Relaxed crystal structures

FeNi3Pd2 (C2/m), relaxed in r2SCAN:
{"group": "C2/m", "cell": {"a": 4.507, "b": 7.91, "c": 8.547, "beta": 101.12}, "sites": [["Ni", "4i", 0.8675, 0, 0.1151], ["Ni", "8j", 0.8779, 0.3373, 0.1149], ["Fe", "4i", 0.6307, 0, 0.3588], ["Pd", "8j", 0.6324, 0.3354, 0.3648]]}

Ni5Pt4 (C2/m), relaxed in r2SCAN:
{"group": "C2/m", "cell": {"a": 4.588, "b": 7.971, "c": 6.608, "beta": 102.91}, "sites": [["Ni", "2a", 0, 0, 0], ["Ni", "4g", 0, 0.3413, 0], ["Ni", "4i", 0.7703, 0, 0.3232], ["Pt", "8j", 0.7683, 0.3342, 0.3184]]}

FeNi2Te (I4/mmm), relaxed in r2SCAN:
{"group": "I4/mmm", "cell": {"a": 3.613, "c": 20.592}, "sites": [["Fe", "2a", 0, 0, 0], ["Fe", "2b", 0, 0, 0.5], ["Ni", "8g", 0, 0.5, 0.0837], ["Te", "4e", 0, 0, 0.169]]}

Ni7Pt2 (C2/m), relaxed in r2SCAN:
{"group": "C2/m", "cell": {"a": 4.415, "b": 7.672, "c": 6.275, "beta": 89.15}, "sites": [["Ni", "2a", 0, 0, 0], ["Ni", "4g", 0, 0.3276, 0], ["Pt", "4i", 0.3247, 0, 0.3254], ["Ni", "8j", 0.3294, 0.3316, 0.3274]]}

Ni2Pt (C2/c), relaxed in r2SCAN:
{"group": "C2/c", "cell": {"a": 4.469, "b": 7.761, "c": 4.53, "beta": 109.85}, "sites": [["Pt", "4e", 0, 0.0915, 0.25], ["Ni", "4e", 0, 0.4193, 0.25], ["Ni", "4e", 0, 0.7496, 0.25]]}

Ni2Pt (P2/m), relaxed in r2SCAN:
{"group": "P2/m", "cell": {"a": 4.432, "b": 2.663, "c": 6.337, "beta": 87.96}, "sites": [["Ni", "1a", 0, 0, 0], ["Ni", "1e", 0.5, 0.5, 0], ["Ni", "2m", 0.3254, 0, 0.3227], ["Pt", "2n", 0.8203, 0.5, 0.3254]]}
